Relaxed structures: amorphous La42Ta31Hf27 oxide

A learned potential made each cell by melting and quenching, and DFT then relaxed it at 0 K.

A cell of the glass, with its volume free (Hf9La14O64Ta10), relaxed in r2SCAN+rVV10:
97
Lattice="11.2063 0 0 0 11.2063 0 0 0 11.2063" pbc="T T T"
O 9.111 2.357 0.196
O 5.122 6.677 0.267
La 6.959 1.397 0.355
O 11.108 6.869 0.352
Ta 5.017 4.756 0.545
La 1.239 9.181 0.516
O 4.817 0.454 0.786
O 8.54 7.776 0.768
La 2.653 1.562 1.023
Ta 4.205 8.053 1.283
O 0.339 0.574 1.412
Ta 10.536 2.362 1.396
La 1.138 5.22 1.431
O 3.593 4.019 1.506
O 5.751 9.228 1.485
O 2.456 7.181 1.584
Hf 7.779 9.351 1.619
O 10.177 4.176 1.838
O 6.134 4.97 2.038
La 8.365 5.707 2.065
O 3.353 9.777 2.106
O 7.062 2.565 2.525
O 6.866 0.023 2.56
O 1.135 2.869 2.615
Ta 4.845 10.874 2.708
O 0.752 9.211 2.791
O 9.603 1.409 2.939
O 9.272 9.807 2.862
O 4.462 7.325 3.089
Hf 10.997 10.856 3.141
O 4.011 1.296 3.173
O 0.379 6.207 3.349
O 7.399 8.207 3.391
La 5.085 3.663 3.83
Ta 7.777 1.412 3.871
La 2.124 7.692 3.99
O 1.314 0.504 4.26
O 8.688 5.565 4.27
O 4.864 9.947 4.411
Hf 1.473 2.53 4.501
Hf 5.704 7.678 4.631
Hf 8.694 9.163 4.798
O 6.342 2.108 4.983
O 5.837 5.703 4.95
Hf 10.49 5.933 4.998
O 7.815 11.035 5.034
O 2.905 3.745 5.121
O 10.397 10.453 5.107
O 0.174 3.906 5.155
O 8.877 2.38 5.288
O 10.028 7.809 5.577
O 1.749 9.282 5.724
O 4.116 7.871 5.841
O 1.174 6.28 5.965
O 7.209 8.363 5.982
Ta 0.771 10.887 6.144
O 0.351 1.651 6.321
Hf 3.8 9.795 6.413
Ta 10.118 3.04 6.528
O 9.629 4.892 6.705
La 7.297 5.358 6.667
O 2.561 0.242 6.931
Hf 1.974 4.621 6.971
La 7.009 1.233 7.132
O 5.518 10.359 7.305
O 6.067 3.589 7.697
La 0.843 7.838 7.732
O 11.189 10.295 7.737
O 3.298 3.279 7.792
O 0.471 3.635 7.932
O 9.002 2.582 7.992
O 6.371 6.917 8.002
Hf 6.984 8.88 8.053
O 3.111 8.992 8.13
O 8.243 10.66 8.13
O 2.359 6.045 8.241
La 1.444 1.474 8.882
O 10.605 6.302 8.948
Ta 4.758 3.129 9.045
La 4.32 7.106 9.069
O 8.664 8.368 9.093
O 5.793 1.4 9.185
Ta 9.56 10.409 9.508
O 10.448 0.794 9.619
O 5.832 9.011 9.616
La 9.985 3.919 9.699
La 4.277 10.684 9.703
O 4.239 4.824 9.891
O 3.426 2.085 10.062
O 10.803 9.014 10.063
Ta 9.649 7.161 10.337
O 2.072 11.112 10.537
O 8.68 5.537 10.659
O 6.009 3.418 10.849
O 3.386 8.612 10.837
O 8.442 10.533 11.119
O 0.579 2.986 11.16

A cell of the glass, with its volume free (Hf9La14O64Ta10), relaxed in r2SCAN+rVV10:
97
Lattice="11.1119 0 0 0 11.1119 0 0 0 11.1119" pbc="T T T"
O 9.976 10.689 0.124
O 8.973 4.304 0.247
Ta 8.109 10.852 0.319
O 5.867 10.953 0.308
O 6.419 6.013 0.4
O 10.47 2.255 0.872
O 2.381 3.699 0.981
Ta 9.84 6.125 1.002
O 1.402 11.107 1.161
Hf 1.958 5.613 1.326
La 5.92 8.088 1.33
O 6.791 2.638 1.432
O 4.336 1.596 1.637
Hf 6.022 4.564 1.686
O 0.379 6.902 1.684
O 8.6 7.223 1.778
Hf 8.762 2.985 1.901
O 7.508 9.819 1.893
Ta 10.872 0.504 1.959
O 8.769 0.899 2.035
O 3.36 7.017 1.978
La 1.871 8.982 2.198
O 10.148 4.655 2.465
La 6.03 0.586 2.762
O 4.46 9.67 2.753
O 4.532 4.205 2.936
O 7.647 4.523 2.885
O 10.788 9.965 2.946
O 5.776 6.42 2.974
La 2.741 2.579 3.062
O 0.518 1.617 3.195
O 2.263 5.193 3.367
La 8.811 8.944 3.593
Ta 4.043 6.001 3.681
O 9.013 2.732 4.07
Hf 9.136 4.853 4.213
O 9.746 6.808 4.17
O 4.492 0.661 4.486
O 2.328 9.922 4.493
O 8.065 0.017 4.607
Ta 4.179 9.767 4.635
O 6.361 9.184 4.732
O 4.01 7.769 4.753
O 4.638 5.381 5.406
Ta 8.806 1.533 5.55
O 1.289 7.365 5.638
O 10.561 0.982 5.821
O 7.842 5.437 5.762
Ta 10.654 6.998 5.84
O 2.471 3.207 5.903
O 10.448 4.952 5.894
O 9.898 8.762 5.972
La 6.057 7.162 6.182
Hf 6.784 10.581 6.188
O 6.792 1.608 6.265
La 0.847 10.226 6.338
O 4.77 10.31 6.55
O 8.954 2.998 6.827
La 2.809 5.566 6.822
La 4.094 1.867 6.956
La 0.518 2.774 7.105
O 8.431 0.189 7.37
O 1.924 0.893 7.466
Ta 8.572 4.986 7.522
O 7.02 9.055 7.464
O 10.077 6.691 7.692
O 4.364 6.993 7.969
O 7.504 6.408 8.153
Hf 7.726 1.838 8.408
O 4.04 3.951 8.368
O 1.612 7.268 8.398
O 0.095 9.921 8.444
O 7.304 3.87 8.48
O 1.493 4.576 8.479
La 9.207 8.868 8.579
O 5.803 1.182 8.786
O 10.026 4.505 8.804
O 3.186 9.611 8.893
O 9.705 1.975 9.129
La 5.496 9.91 9.142
Hf 0.279 6.044 9.245
La 5.644 5.513 9.44
Ta 3.008 7.857 9.625
La 1.507 0.001 9.826
O 1.027 2.529 9.817
O 3.498 1.69 10.009
Hf 2.815 3.645 10.024
O 7.677 9.432 10.245
Ta 10.421 3.195 10.332
O 9.972 7.028 10.394
O 4.805 8.001 10.381
O 7.674 1.36 10.464
O 2.84 5.89 10.492
Hf 5.291 1.778 10.952
O 4.939 3.813 11.006
O 0.343 4.955 11.008
O 1.935 8.568 10.976

A cell of the glass, with its volume free (Hf9La15O68Ta11), relaxed in r2SCAN+rVV10:
103
Lattice="11.4059 0 0 0 11.4059 0 0 0 11.4059" pbc="T T T"
O 0.491 2.475 0.407
La 9.411 3.029 0.463
Hf 4.409 3.494 0.519
La 0.121 0.002 0.646
O 6.999 9.101 0.639
O 4.434 10.42 0.628
O 2.893 4.896 0.708
O 11.097 4.991 1.148
O 7.732 1.347 1.421
Ta 2.871 9.615 1.477
O 2.066 7.767 1.574
O 5.325 5.018 1.762
Hf 3.765 6.404 1.843
O 4.664 8.353 1.777
O 9.177 7.246 1.984
O 2.004 11.297 2.042
O 8.508 4.544 2.213
O 3.686 2.752 2.273
O 9.271 10.231 2.306
O 10.199 1.679 2.421
La 1.502 3.607 2.386
Ta 10.055 5.522 2.519
Ta 8.585 0.535 2.901
O 2.347 5.796 3.266
La 6.847 5.972 3.356
O 0.079 9.292 3.413
O 2.777 9.255 3.45
Hf 1.387 7.708 3.506
Hf 9.499 8.574 3.548
O 6.958 11.24 3.748
La 5.314 2.066 3.821
O 10.8 4.258 3.796
O 10.902 6.838 3.774
O 8.024 2.228 3.893
O 4.781 6.846 3.857
O 7.534 8.233 3.977
La 5.35 9.309 3.986
O 4.105 0.148 4.435
O 0.744 2.085 4.447
La 1.404 11.068 4.353
Hf 9.955 2.541 4.561
O 9.713 0.467 4.675
O 5.996 4.351 5.222
O 8.654 5.417 5.175
O 1.75 7.493 5.478
O 3.556 3.018 5.558
La 3.605 5.73 5.646
O 9.869 8.256 5.661
O 1.51 4.769 5.829
O 3.357 9.497 5.936
La 7.707 0.429 6.045
La 11.003 5.874 6.037
O 5.641 1.491 6.088
Hf 1.597 2.808 6.121
O 8.457 2.818 6.219
O 2.149 0.686 6.37
Ta 7.408 4.772 6.446
O 5.892 10.168 6.431
Hf 4.19 11.323 6.436
O 10.844 3.289 6.48
O 0.503 9.98 6.601
O 6.686 6.386 7.027
Ta 2.153 8.619 7.13
Hf 4.709 2.875 7.314
O 8.822 10.178 7.309
Ta 10.321 8.844 7.388
O 10.485 0.928 7.675
O 3.68 4.493 7.745
O 0.443 7.633 7.725
O 3.336 7.33 7.772
Ta 9.579 2.744 7.881
O 6.394 3.731 7.945
Hf 0.963 0.143 7.993
La 6.794 8.597 7.978
O 1.368 2.312 8.093
O 8.679 4.529 8.139
O 4.197 1.151 8.176
O 8.208 1.329 8.411
O 2.474 10.152 8.351
O 9.191 7.791 8.495
O 10.895 10.128 8.999
Ta 9.306 11.236 9.072
O 10.422 2.964 9.571
O 1.047 4.712 9.631
La 3.107 5.709 9.621
Ta 7.114 4.45 9.726
O 5.248 9.804 9.713
O 8.023 10.016 9.712
O 1.11 0.728 9.969
Ta 1.093 2.907 9.98
O 6.528 7.444 10.066
La 3.46 0.253 10.239
O 7.51 2.845 10.443
O 5.347 4.616 10.362
O 2.946 2.862 10.469
O 9.505 0.559 10.816
O 8.329 5.408 10.792
La 8.646 7.746 10.95
La 6.804 0.218 11.171
O 4.045 7.195 11.171
Ta 5.382 8.589 11.193
O 5.098 1.668 11.375
O 1.802 9.865 11.361

A cell of the glass, with its volume free (Hf9La13O65Ta11), relaxed in r2SCAN+rVV10:
98
Lattice="11.2151 0 0 0 11.2151 0 0 0 11.2151" pbc="T T T"
La 3.647 3.298 0.031
La 10.991 3.377 0.04
O 7.686 10.237 0.113
O 10.655 6.46 0.226
O 2.099 7.804 0.431
Hf 1.444 0.402 0.695
O 7.482 5.978 0.818
O 4.49 9.705 0.758
O 3.31 0.877 1.264
Ta 0.327 7.764 1.252
O 3.571 5.191 1.397
O 11.065 1.247 1.512
La 7.566 3.552 1.511
La 9.467 10.649 1.621
O 1.499 3.433 1.793
La 4.086 7.422 1.822
O 9.693 3.805 1.897
O 0.698 9.843 1.891
O 5.983 11.191 1.966
O 1.18 6.469 2.518
Ta 4.081 10.852 2.497
O 10.134 7.933 2.623
Ta 2.262 4.807 2.758
O 8.559 1.296 2.928
O 3.104 9.305 2.973
O 6.201 2.381 3.285
La 10.72 2.477 3.529
O 6.076 5.218 3.486
La 7.825 7.382 3.499
O 2.487 0.517 3.575
O 5.547 7.937 3.611
O 8.023 9.842 3.586
O 3.626 3.708 3.674
Hf 7.008 0.374 3.799
Hf 1.236 10.137 3.881
O 3.361 6.309 3.988
O 4.921 0.041 4.218
O 1.014 4.418 4.279
O 10.833 11.157 4.311
Ta 5.475 3.686 4.401
O 9.246 4.686 4.561
La 10.95 6.407 4.673
Ta 4.873 6.836 5.054
O 0.612 8.598 5.128
Hf 3.434 0.762 5.482
O 6.71 6.771 5.641
O 9.082 7.701 5.577
O 2.46 10.127 5.647
O 6.987 3.603 5.71
O 7.282 0.17 5.846
O 4.529 2.495 5.793
O 1.798 1.913 5.903
O 10.144 2.563 5.948
La 2.637 4.15 5.93
O 4.788 5.069 5.92
La 9.382 10.004 5.896
Ta 8.783 3.886 6.229
O 3.999 7.979 6.298
O 1.527 6.472 6.375
Ta 2.081 8.319 6.423
O 4.48 0.125 7.119
O 9.12 5.452 7.182
Hf 0.291 1.956 7.346
Hf 7.814 7.063 7.255
O 7.313 9.008 7.34
Hf 6.345 10.687 7.541
O 10.031 0.415 7.727
O 1.199 3.843 7.706
O 8.147 2.875 7.932
La 5.802 3.651 7.989
O 1.319 0.422 8.094
O 1.665 8.904 8.109
O 6.422 5.87 8.315
O 10.123 8.901 8.279
O 3.118 6.351 8.662
Ta 1.571 5.359 8.803
O 0.041 6.37 8.813
O 7.31 0.519 8.882
O 3.8 3.032 8.874
O 10.529 2.694 8.977
La 3.356 0.769 9.105
Hf 0.044 10.37 9.099
Ta 8.935 1.558 9.234
O 5.191 10.091 9.411
O 8.113 7.129 9.5
Hf 10.008 7.528 9.784
La 3.357 8.439 9.82
O 10.164 0.322 10.312
O 1.805 10.398 10.348
Ta 6.59 6.102 10.375
O 5.967 4.312 10.498
O 1.689 4.664 10.484
O 1.726 1.898 10.651
O 5.365 1.317 10.786
O 8.534 2.451 10.829
O 5.175 7.203 10.814
O 10.739 8.98 10.949
Ta 5.943 10.79 11.119

A cell of the glass, with its volume free (Hf9La14O64Ta10), relaxed in r2SCAN+rVV10:
97
Lattice="11.1862 0 0 0 11.1862 0 0 0 11.1862" pbc="T T T"
O 7.041 4.803 0.114
O 9.306 3.417 0.15
O 4.915 11.117 0.21
O 1.229 4.534 0.342
Hf 1.922 2.616 0.588
O 7.195 7.33 0.628
O 9.177 0.664 0.688
O 1.224 0.877 1.193
O 5.297 2.367 1.153
O 10.712 10.085 1.168
O 7.363 9.938 1.346
La 9.076 5.508 1.359
O 2.685 6.692 1.487
O 10.872 6.908 2.022
O 4.707 8.71 2.044
O 2.08 9.292 2.034
O 2.839 3.396 2.206
Hf 6.688 8.208 2.392
Hf 8.981 10.795 2.359
La 5.72 0.278 2.515
O 10.608 3.766 2.467
Hf 0.763 10.8 2.704
La 5.158 4.126 2.768
O 7.788 1.204 2.951
Ta 2.973 7.879 2.981
La 1.258 4.999 3.089
O 8.463 7.303 3.093
O 10.452 0.96 3.17
O 7.859 4.262 3.237
O 6.035 6.425 3.18
Hf 9.272 2.635 3.352
O 10.417 9.632 3.547
O 2.414 0.177 3.768
O 3.555 5.865 3.838
Hf 10.439 7.682 3.847
O 7.241 9.671 3.787
O 1.351 7.559 4.021
O 4.822 1.957 4.062
O 9.981 5.702 4.438
Hf 7.818 5.897 4.53
O 4.079 8.3 4.558
Ta 3.236 1.371 4.92
O 5.914 4.895 5.147
Ta 4.882 6.595 5.08
O 9.686 2.966 5.244
O 2.066 2.618 5.505
O 6.572 7.514 5.484
O 0.981 5.102 5.564
O 9.156 8.057 5.597
Ta 7.767 9.437 5.718
O 8.902 10.856 5.731
O 6.009 10.606 6.025
Ta 10.429 4.604 6.113
O 3.668 0.369 6.443
O 8.439 5.194 6.36
O 7.208 1.964 6.834
O 4.244 6.547 6.853
O 2.454 8.823 6.94
Ta 5.611 1.052 7.018
O 4.559 2.66 7.024
La 9.652 1.307 7.155
La 1.731 6.628 7.288
O 11.12 3.21 7.388
La 6.44 4.255 7.386
O 0.865 0.335 7.487
La 4.721 9.038 7.489
O 10.688 5.777 7.626
O 7.429 9.15 7.622
La 2.188 2.452 7.936
La 9.07 7.42 8.193
O 0.165 8.451 8.152
Ta 1.432 9.888 8.202
O 5.573 0.445 8.785
O 8.492 3.518 8.752
O 6.95 6.173 8.843
O 2.133 4.806 8.926
O 3.239 10.148 8.938
O 9.538 0.394 9.236
O 5.794 3.207 9.526
La 10.783 4.251 9.586
O 5.302 8.195 9.907
O 2.138 7.462 9.955
O 9.181 8.818 10.039
O 0.971 10.168 10.122
La 7.615 10.345 10.133
O 0.619 2.14 10.153
O 3.287 2.261 10.34
Ta 7.698 3.228 10.408
O 9.933 6.206 10.405
Ta 6.139 6.549 10.464
Ta 5.118 1.685 10.59
O 7.12 1.452 10.74
Hf 2.626 5.733 10.698
Hf 10.813 0.437 10.79
O 4.575 5.579 10.9
La 11.102 8.123 11.078
La 3.43 9.339 11.095

A cell of the glass, with its volume free (Hf9La14O64Ta10), relaxed in r2SCAN+rVV10:
97
Lattice="11.0755 0 0 0 11.0755 0 0 0 11.0755" pbc="T T T"
O 0.307 9.708 0.026
Hf 9.286 9.328 0.092
O 8.945 4.92 0.262
O 6.786 2.116 0.7
O 4.952 10.514 0.723
La 9.333 2.439 0.787
O 0.531 4.13 0.787
O 7.542 10.23 0.812
Hf 3.535 6.963 0.913
O 5.691 6.997 0.877
O 7.953 7.85 0.916
O 2.479 11.069 0.868
Ta 7.504 5.898 1.031
O 1.536 7.107 0.973
Ta 6.184 8.932 1.249
O 0.201 1.278 1.564
O 4.442 3.1 2.044
O 6.462 4.669 2.018
La 10.848 5.889 1.963
Ta 0.557 10.547 1.981
La 2.094 2.815 2.104
O 9.981 9.593 2.128
O 4.196 8.524 2.161
Hf 3.713 10.53 2.349
O 3.472 5.775 2.529
Hf 6.173 2.103 2.636
O 8.609 6.088 2.624
O 1.918 9.469 2.779
O 6.566 9.037 3.076
O 5.35 0.408 3.229
O 8.153 2.14 3.157
O 10.505 3.884 3.223
O 2.672 0.897 3.302
Hf 4.983 4.957 3.646
La 8.562 8.202 3.853
O 0.314 0.121 3.967
O 1.052 5.762 4.144
La 2.548 7.624 4.117
O 5.878 3.337 4.315
La 8.154 4.331 4.36
O 6.428 6.172 4.397
O 10.989 8.201 4.603
O 1.662 2.851 4.768
Ta 0.287 4.09 4.949
La 9.479 0.985 5.012
Ta 1.938 0.507 5.121
O 9.596 6.003 5.113
O 8.251 10.208 5.186
O 4.143 5.676 5.386
La 5.895 10.557 5.366
O 2.203 9.752 5.564
O 9.869 3.174 5.699
O 4.513 8.525 5.651
O 3.753 0.804 5.76
O 7.332 8.2 5.943
Ta 10.946 6.981 5.997
O 7.042 1.698 6.21
Hf 5.741 7.01 6.176
O 1.847 7.254 6.379
O 0.46 5.138 6.637
O 1.131 1.027 6.731
O 7.634 4.612 6.911
Ta 8.403 9.413 7.237
O 9.665 10.817 7.158
O 9.73 7.708 7.287
Hf 2.925 8.833 7.252
Ta 6.681 3.089 7.377
La 2.815 5.303 7.377
O 6.815 10.328 7.593
O 4.878 3.572 7.793
La 3.346 1.624 7.865
O 4.197 7.24 7.888
O 6.763 6.914 8.019
O 1.97 3.434 8.318
O 3.898 10.182 8.346
O 1.315 8.859 8.479
La 8.76 5.903 8.824
La 10.981 0.394 8.958
O 7.259 2.59 9.051
O 8.657 9.327 9.182
O 2.1 0.495 9.537
O 1.108 5.804 9.492
Hf 5.472 7.091 9.549
O 10.741 2.793 9.722
La 6.925 0.205 9.883
O 4.657 1.101 9.858
Ta 1.156 3.918 10.011
O 6.81 5.586 10.184
Hf 0.982 7.873 10.193
O 5.912 8.89 10.185
Ta 3.527 10.568 10.267
O 4.01 5.826 10.362
O 10.119 7.467 10.496
O 9.308 0.407 10.61
O 3.125 8.601 10.562
La 5.111 3.464 10.755
O 2.713 3.192 10.858
